Relaxed point defects in Rb2CdGeSe4 (Fddd)

Each is one defect in a periodic cell, named by the atoms that it adds and removes. Nearby atoms may have rearranged, and its site needn't be the most stable one. Unless it was free, the lattice is the bulk crystal's, which may come from another functional.

Se in place of one Rb atom (Cd6Ge6Rb11Se25, charge +2, atomic moments summing to 0.6 μB), relaxed in r2SCAN:
48
Lattice="-9.8094 7.052 0 -9.8094 -7.052 0 0 7.052 11.6702" pbc="T T T"
Rb -10.748 -1.549 1.24
Rb -7.093 4.947 1.318
Se -7.049 -3.986 1.418
Se -1.16 0.47 1.425
Rb -4.165 -1.714 1.493
Se -14.078 0.295 1.528
Se -10.322 2.989 1.496
Se -7.514 0.324 1.727
Se -3.941 3.204 1.745
Cd -18.795 1.727 2.648
Ge -15.521 1.671 2.803
Cd -12.241 1.745 2.84
Ge -2.442 1.798 2.913
Ge -8.972 1.747 2.967
Cd -5.701 1.713 3.155
Se -0.935 3.153 4.148
Se -7.192 7.369 4.073
Se -10.377 0.306 4.235
Se -14.143 2.997 4.214
Rb -10.475 5.403 4.189
Se -3.731 0.412 4.345
Rb -7.517 -2.096 4.364
Se -7.635 3.102 4.364
Rb -3.932 5.42 4.573
Rb -15.506 1.515 7.107
Se -11.828 4.176 7.148
Se -16.017 6.423 7.218
Rb -12.342 9.073 7.207
Rb -9.093 1.694 7.272
Se -5.562 4.164 7.549
Se -12.349 -0.371 7.7
Se -9.05 7.031 7.668
Se -9.017 10.723 7.719
Cd -13.917 5.267 8.426
Ge -10.715 5.44 8.767
Ge -17.093 5.139 8.854
Ge -4.083 5.366 8.96
Cd -7.307 5.382 9.163
Se -9.177 8.869 9.173
Cd -0.88 5.353 9.343
Se -15.577 3.741 9.909
Se -12.241 6.731 9.946
Se -9.345 4.035 10.074
Se -18.375 6.547 10.239
Rb -15.443 8.685 10.227
Se -5.43 6.842 10.256
Se -12.617 10.932 10.289
Rb -12.418 2.072 10.351

Se in place of one Cd atom (Cd5Ge6Rb12Se25, charge +1, atomic moments summing to 0.6 μB), relaxed in r2SCAN:
48
Lattice="-9.8094 7.052 0 -9.8094 -7.052 0 0 7.052 11.6702" pbc="T T T"
Rb -7.339 5.164 1.17
Rb -4.057 -1.943 1.288
Rb -10.419 -1.937 1.427
Se -7.596 0.498 1.438
Se -7.056 -3.826 1.501
Se -14.148 0.401 1.532
Se -3.736 3.101 1.555
Se -10.448 3.202 1.633
Se -0.44 1.036 2.203
Cd -5.68 1.705 2.806
Ge -15.541 1.833 2.783
Cd -12.254 1.707 2.944
Ge -8.964 1.813 2.864
Ge -2.49 1.951 3.159
Se -18.847 1.969 4.009
Se -7.186 7.369 4.021
Se -3.789 0.269 4.134
Se -10.31 0.395 4.203
Se -7.482 3.121 4.186
Rb -7.222 -1.67 4.349
Se -14.161 3.027 4.282
Rb -10.493 5.271 4.543
Rb -4.296 5.356 4.461
Se -1.45 3.424 4.666
Rb -8.918 1.787 7.147
Rb -15.673 1.594 7.153
Se -18.547 3.895 7.2
Se -12.54 -0.375 7.33
Se -15.708 6.621 7.34
Rb -12.549 8.596 7.312
Se -11.986 3.915 7.37
Se -5.545 3.95 7.408
Se -9.23 6.687 7.511
Cd -0.825 5.253 8.509
Ge -17.151 5.226 8.598
Cd -13.894 5.207 8.714
Ge -4.075 5.282 8.706
Ge -10.62 5.24 8.785
Cd -7.357 5.305 8.851
Se -15.805 3.786 9.919
Se -18.587 6.562 9.935
Se -12.43 10.958 9.98
Se -9.21 3.839 10.078
Se -5.424 6.634 10.11
Rb -12.309 1.787 10.168
Se -12.068 6.489 10.188
Rb -15.639 8.789 10.243
Rb -9.238 8.929 10.26

Rb in place of one Se atom (Cd6Ge6Rb13Se23, charge +1), loosely relaxed in r2SCAN:
48
Lattice="-9.8094 7.052 0 -9.8094 -7.052 0 0 7.052 11.6702" pbc="T T T"
Rb -7.686 5.226 1.206
Se -7.129 -3.681 1.299
Rb -4.204 -1.75 1.268
Rb -10.363 -1.765 1.386
Se -7.596 0.552 1.487
Se -10.626 3.055 1.481
Se -3.601 3.045 1.618
Se -14.527 0.176 1.815
Se -10.7 7.214 1.782
Cd -18.669 1.876 2.627
Cd -12.52 1.631 2.805
Ge -9.112 1.812 2.796
Cd -5.685 1.872 2.831
Ge -15.964 1.798 2.934
Ge -2.324 1.616 3.015
Se -7.672 3.172 4.129
Se -10.476 0.486 4.201
Se -14.322 3.103 4.159
Se -3.924 0.391 4.254
Rb -13.156 -1.893 4.43
Rb -7.258 -1.631 4.402
Se -0.809 2.848 4.374
Rb -11.246 4.922 4.522
Rb -7.093 6.314 5.071
Rb -8.922 1.817 7.164
Se -18.498 3.979 7.334
Se -5.538 4.142 7.28
Rb -12.394 8.706 7.251
Se -12.449 -0.258 7.368
Rb -15.114 2.158 7.354
Se -9.353 6.665 7.45
Se -15.654 6.651 7.454
Se -12.093 3.853 7.67
Cd -0.812 5.292 8.619
Ge -17.157 5.343 8.733
Ge -4.094 5.442 8.655
Cd -7.367 5.403 8.844
Ge -10.653 5.276 8.879
Cd -13.893 5.346 9.02
Se -18.619 6.725 9.986
Se -5.466 6.835 9.998
Se -12.549 11.055 9.96
Se -9.153 3.945 10.118
Se -15.847 3.988 10.182
Rb -9.04 8.906 10.212
Se -11.981 6.686 10.258
Rb -11.948 1.581 10.442
Rb -15.439 8.747 10.369

Rb in place of one Se atom (Cd6Ge6Rb13Se23, charge +3), relaxed in r2SCAN:
48
Lattice="-9.8094 7.052 0 -9.8094 -7.052 0 0 7.052 11.6702" pbc="T T T"
Rb -7.961 4.963 1.108
Se -7.012 -3.733 1.155
Rb -4.278 -1.336 1.237
Rb -10.704 -1.426 1.308
Se -1.13 0.144 1.421
Se -10.706 2.749 1.548
Cd -9.162 -5.083 1.635
Se -7.544 0.433 1.7
Se -3.711 3.166 1.651
Se -14.595 0.087 2.134
Ge -15.373 2.185 2.502
Ge -9.101 1.701 2.94
Ge -2.318 1.684 2.867
Cd -5.697 1.925 2.995
Cd -12.406 1.584 3.223
Se -10.286 -4.244 3.899
Se -14.294 3.372 4.105
Se -7.748 3.214 4.184
Se -10.432 0.391 4.439
Se -3.766 0.595 4.359
Rb -7.627 -1.751 4.528
Rb -11.017 5.162 4.487
Rb -3.155 4.806 4.719
Rb -6.832 6.307 5.113
Rb -8.92 1.893 7.25
Se -15.761 6.562 7.296
Rb -11.932 8.922 7.257
Se -12.505 -0.278 7.43
Rb -15.186 2.204 7.398
Se -5.503 4.015 7.367
Se -9.25 6.541 7.409
Se -18.604 3.899 7.532
Se -12.071 3.875 7.535
Ge -4.127 5.416 8.728
Ge -17.171 5.344 8.762
Ge -10.679 5.279 8.823
Cd -13.893 5.407 8.786
Cd -0.838 5.371 8.817
Cd -7.377 5.234 8.869
Se -18.558 6.811 10.017
Se -5.584 6.84 9.958
Se -12.017 6.797 10.053
Rb -15.289 8.664 10.091
Se -12.585 11.125 10.125
Se -9.274 3.953 10.224
Se -15.744 4.11 10.209
Rb -12.291 1.779 10.32
Rb -8.785 8.685 10.276

Rb in place of one Se atom (Cd6Ge6Rb13Se23, charge -1), relaxed in r2SCAN:
48
Lattice="-9.8094 7.052 0 -9.8094 -7.052 0 0 7.052 11.6702" pbc="T T T"
Se -1.49 0.36 1.196
Rb -7.364 4.967 1.21
Rb -4.204 -1.788 1.291
Rb -10.153 -2.104 1.397
Se -7.626 0.606 1.413
Se -10.702 2.991 1.453
Se -7.081 -3.654 1.565
Se -3.894 3.366 1.693
Se -14.649 0.229 2.311
Cd -18.58 0.926 2.601
Ge -2.502 1.731 2.786
Ge -9.201 1.754 2.751
Cd -5.808 1.941 2.882
Cd -12.582 1.704 3.073
Ge -16.049 2.046 3.403
Se -10.446 0.299 4.119
Se -4.022 0.495 4.17
Se -0.86 2.682 4.161
Se -7.855 3.1 4.201
Rb -10.99 5.363 4.151
Se -13.945 3.536 4.31
Rb -7.12 -1.568 4.392
Rb -12.995 -1.924 4.554
Rb -6.884 6.185 5.006
Rb -9.134 1.658 7.137
Rb -15.18 2.129 7.092
Rb -12.339 8.703 7.116
Se -18.496 4.112 7.319
Se -12.007 4.147 7.275
Se -5.412 4.096 7.3
Se -12.382 -0.197 7.49
Se -9.163 6.769 7.456
Se -15.72 6.895 7.504
Ge -10.556 5.31 8.73
Ge -17.107 5.413 8.728
Ge -4.027 5.42 8.695
Cd -13.817 5.487 8.72
Cd -7.298 5.328 8.817
Cd -0.767 5.345 8.79
Se -9.153 3.826 9.932
Se -15.663 4.002 9.982
Se -5.443 6.796 9.996
Se -12.501 10.976 9.953
Se -11.907 6.603 10.203
Se -18.524 6.655 10.154
Rb -9.09 8.965 10.199
Rb -12.498 2.126 10.29
Rb -15.42 8.584 10.824

Rb in place of one Se atom (Cd6Ge6Rb13Se23, charge +2, atomic moments summing to 0.6 μB), relaxed in r2SCAN:
48
Lattice="-9.8094 7.052 0 -9.8094 -7.052 0 0 7.052 11.6702" pbc="T T T"
Se -6.968 -3.832 1.22
Rb -7.799 5.066 1.153
Rb -4.276 -1.517 1.275
Rb -10.738 -1.409 1.297
Se -1.104 0.183 1.459
Se -10.653 2.817 1.498
Se -3.728 3.152 1.633
Se -7.559 0.435 1.677
Cd -9.135 -5.03 1.761
Se -14.496 0.062 2.131
Ge -9.104 1.729 2.914
Ge -2.343 1.689 2.877
Ge -15.694 1.956 2.923
Cd -5.7 1.895 2.971
Cd -12.465 1.621 3.088
Se -10.389 -4.19 3.972
Se -7.727 3.212 4.171
Se -14.238 3.349 4.15
Se -3.794 0.549 4.332
Se -10.447 0.451 4.397
Rb -11.071 5.079 4.441
Rb -7.584 -1.8 4.466
Rb -3.215 4.945 4.622
Rb -6.849 6.298 5.081
Rb -8.882 1.892 7.246
Rb -11.948 8.948 7.186
Rb -15.172 2.201 7.331
Se -15.773 6.599 7.305
Se -12.491 -0.268 7.429
Se -5.5 4.029 7.369
Se -9.248 6.567 7.378
Se -18.597 3.906 7.505
Se -12.059 3.878 7.529
Ge -17.172 5.345 8.746
Cd -13.89 5.413 8.749
Ge -4.117 5.423 8.722
Ge -10.67 5.299 8.795
Cd -0.83 5.374 8.792
Cd -7.371 5.269 8.862
Se -18.558 6.79 10.021
Se -12.021 6.823 10.008
Se -5.556 6.841 9.976
Se -12.567 11.111 10.088
Se -9.275 4.006 10.208
Se -15.736 4.091 10.167
Rb -12.284 1.779 10.336
Rb -15.218 8.608 10.259
Rb -8.789 8.712 10.274

Rb in place of one Cd atom (Cd5Ge6Rb13Se24, charge -1), relaxed in r2SCAN:
48
Lattice="-9.8094 7.052 0 -9.8094 -7.052 0 0 7.052 11.6702" pbc="T T T"
Rb -4.071 -1.781 1.345
Rb -10.861 -1.723 1.423
Rb -7.105 5.244 1.424
Se -6.657 -3.817 1.506
Se -1.498 0.308 1.49
Se -13.908 0.376 1.529
Se -7.646 0.373 1.54
Se -10.331 3.155 1.55
Se -4.062 3.154 1.534
Rb -18.793 1.766 2.917
Ge -15.306 1.758 2.916
Cd -12.147 1.76 2.921
Ge -8.986 1.76 2.916
Cd -5.826 1.76 2.913
Ge -2.67 1.763 2.915
Se -10.326 0.364 4.284
Se -4.062 0.368 4.293
Se -13.915 3.147 4.301
Se -7.643 3.147 4.289
Se -1.503 3.223 4.337
Se -6.666 7.344 4.332
Rb -7.101 -1.72 4.403
Rb -10.855 5.251 4.407
Rb -4.078 5.293 4.487
Rb -15.398 1.781 7.178
Rb -8.998 1.757 7.248
Rb -12.412 8.78 7.174
Se -12.477 -0.388 7.441
Se -12.037 3.901 7.439
Se -5.508 3.919 7.434
Se -18.547 3.972 7.353
Se -9.245 6.615 7.363
Se -15.76 6.689 7.448
Ge -17.162 5.29 8.75
Cd -13.899 5.289 8.748
Ge -10.633 5.29 8.749
Cd -0.799 5.288 8.749
Cd -7.377 5.288 8.752
Ge -4.086 5.286 8.752
Se -15.759 3.89 10.05
Se -9.248 3.962 10.137
Se -18.549 6.606 10.146
Se -12.039 6.679 10.058
Se -5.507 6.653 10.072
Se -12.474 10.96 10.06
Rb -12.414 1.799 10.321
Rb -15.393 8.789 10.326
Rb -8.999 8.822 10.253

Cd in place of one Se atom (Cd7Ge6Rb12Se23, charge +2), relaxed in r2SCAN:
48
Lattice="-9.8094 7.052 0 -9.8094 -7.052 0 0 7.052 11.6702" pbc="T T T"
Rb -10.703 -1.394 1.233
Rb -7.33 4.883 1.231
Rb -4.092 -1.904 1.33
Se -1.131 0.177 1.397
Se -7.647 0.501 1.555
Se -10.738 2.829 1.555
Se -7.109 -3.758 1.68
Se -3.749 3.106 1.69
Cd -9.218 -5.06 1.773
Se -14.8 0.235 2.435
Ge -2.441 1.55 2.87
Ge -9.166 1.716 2.929
Cd -5.758 1.775 2.962
Cd -12.599 1.678 3.186
Ge -16.03 1.966 3.538
Se -0.79 2.84 4.09
Se -3.863 0.278 4.211
Se -7.721 3.099 4.233
Se -10.526 0.371 4.341
Rb -10.709 5.112 4.308
Rb -7.405 -1.484 4.446
Se -14.31 3.361 4.42
Rb -3.718 5.011 4.646
Cd -8.374 8.779 5.295
Se -8.955 6.659 7.11
Rb -12.316 8.862 7.08
Rb -15.01 1.712 7.306
Rb -8.923 1.753 7.273
Se -18.421 3.812 7.289
Se -11.861 3.961 7.307
Se -15.686 6.71 7.36
Se -12.315 -0.498 7.467
Se -5.375 3.829 7.465
Ge -16.957 5.204 8.641
Cd -13.743 5.364 8.563
Ge -10.51 5.399 8.584
Cd -7.174 5.341 8.66
Cd -0.702 5.14 8.779
Ge -3.954 5.204 8.789
Se -11.894 6.847 9.826
Se -15.5 3.896 9.961
Se -9.113 4.162 10.021
Se -18.417 6.434 10.038
Se -5.348 6.617 10.098
Se -12.378 10.856 10.099
Rb -8.87 8.774 10.21
Rb -12.311 1.849 10.263
Rb -15.321 8.622 10.526

Cd in place of one Se atom (Cd7Ge6Rb12Se23, charge +1, atomic moments summing to 0.6 μB), relaxed in r2SCAN:
48
Lattice="-9.8094 7.052 0 -9.8094 -7.052 0 0 7.052 11.6702" pbc="T T T"
Rb -4.059 -1.89 1.314
Rb -10.756 -1.407 1.277
Rb -7.326 4.982 1.277
Se -1.114 0.226 1.38
Se -7.032 -3.75 1.537
Se -7.646 0.468 1.573
Se -10.672 2.881 1.56
Se -3.791 3.119 1.614
Cd -9.189 -4.981 1.751
Se -14.609 0.213 2.245
Ge -2.436 1.616 2.827
Ge -9.135 1.727 2.935
Cd -5.762 1.794 2.924
Cd -12.53 1.676 3.152
Ge -15.942 1.913 3.383
Se -0.782 2.887 4.026
Se -3.861 0.344 4.188
Se -7.7 3.118 4.235
Rb -7.344 -1.573 4.446
Se -10.479 0.386 4.362
Se -14.237 3.335 4.353
Rb -10.771 5.127 4.377
Rb -3.726 5.01 4.614
Cd -8.301 8.63 5.252
Rb -12.253 8.811 7.105
Se -9.079 6.68 7.197
Rb -15.051 1.78 7.302
Rb -8.907 1.763 7.298
Se -18.402 3.839 7.341
Se -11.927 3.878 7.375
Se -15.703 6.725 7.403
Se -12.351 -0.498 7.455
Se -5.421 3.845 7.453
Cd -13.778 5.338 8.599
Ge -17.011 5.252 8.712
Ge -10.536 5.311 8.678
Cd -7.263 5.323 8.682
Ge -3.992 5.205 8.774
Cd -0.701 5.154 8.759
Se -11.96 6.777 9.917
Se -15.559 3.927 10.031
Se -9.127 4.055 10.132
Se -18.476 6.498 10.104
Se -5.385 6.614 10.08
Se -12.396 10.859 10.071
Rb -8.913 8.772 10.226
Rb -12.301 1.826 10.251
Rb -15.286 8.592 10.524

Cd in place of one Rb atom (Cd7Ge6Rb11Se24, charge +1), relaxed in r2SCAN:
48
Lattice="-9.8094 7.052 0 -9.8094 -7.052 0 0 7.052 11.6702" pbc="T T T"
Rb -7.341 4.996 1.142
Rb -10.402 -1.919 1.351
Rb -4.127 -1.579 1.472
Se -7.483 0.398 1.518
Se -1.061 0.428 1.521
Se -13.928 0.547 1.467
Se -7.06 -3.828 1.555
Se -10.456 3.009 1.584
Se -3.816 3.191 1.641
Cd -18.712 1.687 2.806
Ge -15.458 1.845 2.824
Ge -8.946 1.609 2.867
Ge -2.391 1.799 2.937
Cd -5.695 1.809 2.961
Cd -12.21 1.753 3.321
Se -6.956 7.307 3.971
Se -10.322 0.21 4.219
Se -7.706 3.132 4.171
Se -0.878 3.065 4.247
Se -14.154 3.155 4.316
Rb -7.212 -1.695 4.432
Se -3.806 0.528 4.356
Rb -10.582 5.43 4.439
Rb -3.968 5.209 4.533
Rb -9.05 1.727 7.139
Se -18.573 4.076 7.239
Rb -6.149 8.696 7.218
Se -11.969 4.023 7.345
Se -15.776 6.805 7.346
Rb -11.962 8.919 7.293
Se -9.144 6.692 7.405
Se -12.494 -0.419 7.488
Se -5.435 3.861 7.493
Cd -13.933 5.328 8.502
Ge -17.14 5.336 8.641
Ge -10.517 5.305 8.694
Cd -0.741 5.312 8.719
Cd -7.327 5.3 8.785
Ge -4.119 5.298 8.802
Se -15.692 3.928 9.875
Se -9.206 3.866 10.019
Se -12.074 6.483 10.145
Se -5.489 6.641 10.143
Se -18.526 6.652 10.062
Rb -12.395 1.878 10.268
Rb -15.825 8.823 10.256
Se -12.394 11.135 10.257
Cd -12.028 8.773 11.511

Cd in place of one Ge atom (Cd7Ge5Rb12Se24, charge -2), relaxed in r2SCAN:
48
Lattice="-9.8094 7.052 0 -9.8094 -7.052 0 0 7.052 11.6702" pbc="T T T"
Rb -4.062 -1.778 1.414
Rb -10.522 -1.665 1.425
Rb -7.44 5.174 1.431
Se -7.342 0.207 1.46
Se -10.635 3.323 1.472
Se -7.132 -3.92 1.585
Se -14.165 0.406 1.555
Se -1.03 0.399 1.577
Se -3.813 3.123 1.561
Cd -18.796 1.763 2.919
Ge -15.526 1.76 2.92
Cd -12.17 1.76 2.916
Cd -8.988 1.756 2.917
Cd -5.801 1.757 2.914
Ge -2.449 1.76 2.916
Se -3.81 0.394 4.269
Se -14.161 3.113 4.281
Se -1.033 3.124 4.258
Se -7.135 7.44 4.251
Rb -7.431 -1.652 4.404
Se -10.637 0.195 4.361
Se -7.34 3.307 4.371
Rb -10.51 5.186 4.406
Rb -4.075 5.292 4.419
Rb -9.001 1.754 7.01
Rb -15.55 1.723 7.192
Rb -12.256 8.841 7.188
Se -12.495 -0.4 7.419
Se -18.56 3.912 7.427
Se -12.037 3.935 7.406
Se -5.495 3.941 7.405
Se -15.758 6.661 7.419
Se -9.236 6.677 7.439
Ge -17.164 5.29 8.75
Cd -0.826 5.288 8.75
Cd -13.899 5.29 8.752
Ge -10.631 5.289 8.753
Cd -7.353 5.289 8.754
Ge -4.09 5.288 8.75
Se -15.759 3.923 10.087
Se -9.236 3.898 10.065
Se -12.038 6.647 10.095
Se -5.491 6.633 10.102
Se -18.56 6.665 10.075
Se -12.495 10.975 10.08
Rb -12.254 1.734 10.314
Rb -15.55 8.854 10.313
Rb -8.997 8.818 10.492

Cd in place of one Ge atom (Cd7Ge5Rb12Se24, charge -1, atomic moments summing to 0.7 μB), relaxed in r2SCAN:
48
Lattice="-9.8094 7.052 0 -9.8094 -7.052 0 0 7.052 11.6702" pbc="T T T"
Rb -10.549 -1.766 1.39
Rb -4.065 -1.776 1.417
Rb -7.406 5.271 1.39
Se -7.351 0.178 1.529
Se -10.626 3.352 1.54
Se -7.128 -3.921 1.585
Se -14.153 0.412 1.553
Se -1.031 0.407 1.569
Se -3.821 3.121 1.564
Cd -18.795 1.763 2.918
Ge -15.53 1.759 2.919
Cd -12.217 1.758 2.918
Cd -8.989 1.76 2.916
Cd -5.754 1.758 2.914
Ge -2.442 1.76 2.916
Se -10.624 0.165 4.293
Se -3.82 0.397 4.267
Se -14.151 3.107 4.282
Se -1.034 3.116 4.264
Se -7.348 3.339 4.302
Se -7.131 7.443 4.253
Rb -7.399 -1.747 4.441
Rb -10.543 5.288 4.443
Rb -4.073 5.291 4.415
Rb -9.002 1.755 7.039
Rb -15.568 1.746 7.196
Rb -12.248 8.811 7.192
Se -12.499 -0.384 7.418
Se -18.574 3.91 7.433
Se -12.031 3.941 7.4
Se -5.488 3.918 7.41
Se -15.768 6.651 7.413
Se -9.217 6.685 7.448
Cd -0.828 5.287 8.749
Ge -17.174 5.29 8.754
Cd -13.899 5.289 8.752
Ge -10.622 5.289 8.75
Cd -7.351 5.288 8.754
Ge -4.088 5.288 8.752
Se -15.767 3.923 10.088
Se -9.221 3.894 10.057
Se -12.028 6.635 10.104
Se -18.581 6.67 10.069
Se -5.487 6.657 10.096
Se -12.497 10.957 10.083
Rb -12.245 1.761 10.309
Rb -15.568 8.83 10.311
Rb -9.001 8.821 10.464

Ge in place of one Se atom (Cd6Ge7Rb12Se23, charge -2), relaxed in r2SCAN:
48
Lattice="-9.8094 7.052 0 -9.8094 -7.052 0 0 7.052 11.6702" pbc="T T T"
Rb -10.323 -2.041 1.273
Rb -4.387 -1.703 1.345
Rb -7.433 5.173 1.316
Se -10.446 2.991 1.449
Se -1.275 0.248 1.535
Se -14.383 0.397 1.745
Se -7.561 0.37 1.66
Se -3.874 3.152 1.679
Se -7.294 -3.937 1.76
Cd -12.402 1.754 2.827
Ge -9.085 1.717 2.891
Ge -2.49 1.683 2.95
Cd -18.74 1.196 3.011
Cd -5.782 1.852 3.026
Ge -15.703 1.791 3.257
Se -10.5 0.372 4.223
Se -7.759 3.171 4.235
Se -14.057 3.35 4.183
Se -3.963 0.425 4.339
Se -0.965 2.882 4.272
Ge -7.078 6.862 4.4
Rb -3.748 5.279 4.471
Rb -7.418 -1.794 4.552
Rb -10.852 5.252 4.596
Se -8.283 7.323 6.493
Rb -15.151 1.976 7.149
Rb -9.107 1.859 7.261
Rb -12.263 8.758 7.313
Se -5.335 3.889 7.356
Se -12.393 -0.382 7.452
Se -18.601 3.95 7.506
Se -15.755 6.652 7.499
Se -12.159 3.78 7.57
Cd -7.296 5.567 8.151
Ge -10.716 5.649 8.471
Ge -4.059 5.317 8.742
Ge -17.176 5.312 8.819
Cd -13.869 5.285 8.921
Cd -0.802 5.307 8.881
Se -9.002 4.377 9.751
Se -5.477 6.738 9.965
Se -15.835 3.879 10.141
Se -18.553 6.736 10.144
Rb -8.845 8.436 10.174
Se -12.52 11.027 10.164
Se -12.142 6.637 10.33
Rb -12.358 1.803 10.373
Rb -15.572 8.913 10.449

Ge in place of one Se atom (Cd6Ge7Rb12Se23, charge -1, atomic moments summing to 0.6 μB), relaxed in r2SCAN:
48
Lattice="-9.8094 7.052 0 -9.8094 -7.052 0 0 7.052 11.6702" pbc="T T T"
Rb -10.381 -1.951 1.287
Rb -4.384 -1.674 1.35
Rb -7.462 5.097 1.318
Se -1.269 0.276 1.522
Se -10.502 2.953 1.464
Se -7.31 -3.941 1.727
Se -7.578 0.383 1.655
Se -3.895 3.152 1.674
Se -14.451 0.317 1.839
Cd -18.792 1.314 2.925
Cd -12.445 1.715 2.86
Ge -9.114 1.7 2.901
Ge -2.505 1.701 2.946
Cd -5.795 1.846 3.039
Ge -15.763 1.805 3.274
Se -10.524 0.342 4.226
Se -0.968 2.927 4.246
Se -14.108 3.332 4.197
Se -3.954 0.428 4.336
Se -7.784 3.14 4.254
Ge -7.207 6.873 4.399
Rb -10.871 5.204 4.47
Rb -3.751 5.243 4.514
Rb -7.435 -1.77 4.552
Se -8.341 7.166 6.552
Rb -15.203 1.977 7.173
Rb -9.113 1.774 7.253
Rb -12.22 8.825 7.261
Se -5.275 3.856 7.374
Se -12.353 -0.375 7.471
Se -18.547 3.933 7.534
Se -12.107 3.885 7.504
Se -15.758 6.695 7.483
Cd -7.229 5.463 8.197
Ge -10.649 5.586 8.505
Ge -17.134 5.325 8.828
Ge -4.013 5.316 8.753
Cd -0.765 5.292 8.911
Cd -13.851 5.375 8.862
Se -9 4.332 9.778
Se -5.482 6.721 9.946
Se -15.726 3.941 10.142
Se -18.517 6.716 10.173
Se -12.051 6.763 10.195
Rb -8.788 8.499 10.191
Se -12.494 11.042 10.197
Rb -12.371 1.826 10.349
Rb -15.549 8.885 10.462

Ge in place of one Cd atom (Cd5Ge7Rb12Se24, charge +2), loosely relaxed in r2SCAN:
48
Lattice="-9.8094 7.052 0 -9.8094 -7.052 0 0 7.052 11.6702" pbc="T T T"
Rb -4.072 -1.768 1.313
Rb -10.568 -1.604 1.281
Rb -7.396 5.123 1.286
Se -7.439 -4.019 1.645
Se -14.27 0.379 1.609
Se -7.535 0.433 1.576
Se -0.717 0.506 1.644
Se -10.435 3.097 1.588
Se -3.706 3.151 1.609
Ge -18.791 1.766 2.906
Ge -15.598 1.762 2.912
Cd -12.311 1.759 2.919
Ge -8.983 1.76 2.917
Cd -5.66 1.761 2.914
Ge -2.378 1.765 2.91
Se -10.433 0.422 4.247
Se -3.7 0.376 4.215
Se -0.715 3.023 4.173
Se -14.272 3.138 4.226
Se -7.447 7.547 4.174
Se -7.534 3.088 4.258
Rb -7.393 -1.604 4.545
Rb -10.562 5.133 4.548
Rb -4.078 5.289 4.521
Rb -8.996 1.755 7.228
Rb -15.552 1.775 7.281
Rb -12.258 8.791 7.283
Se -12.496 -0.403 7.407
Se -18.564 3.935 7.401
Se -12.044 3.914 7.414
Se -5.495 3.937 7.399
Se -15.752 6.672 7.422
Se -9.233 6.654 7.414
Cd -13.899 5.286 8.75
Ge -17.155 5.288 8.751
Ge -10.642 5.289 8.752
Cd -7.364 5.288 8.755
Ge -4.09 5.287 8.753
Cd -0.816 5.289 8.752
Se -15.753 3.904 10.078
Se -9.236 3.923 10.092
Se -18.562 6.642 10.101
Se -5.493 6.638 10.109
Se -12.047 6.664 10.086
Se -12.493 10.978 10.098
Rb -12.258 1.788 10.216
Rb -15.544 8.795 10.222
Rb -9 8.822 10.275
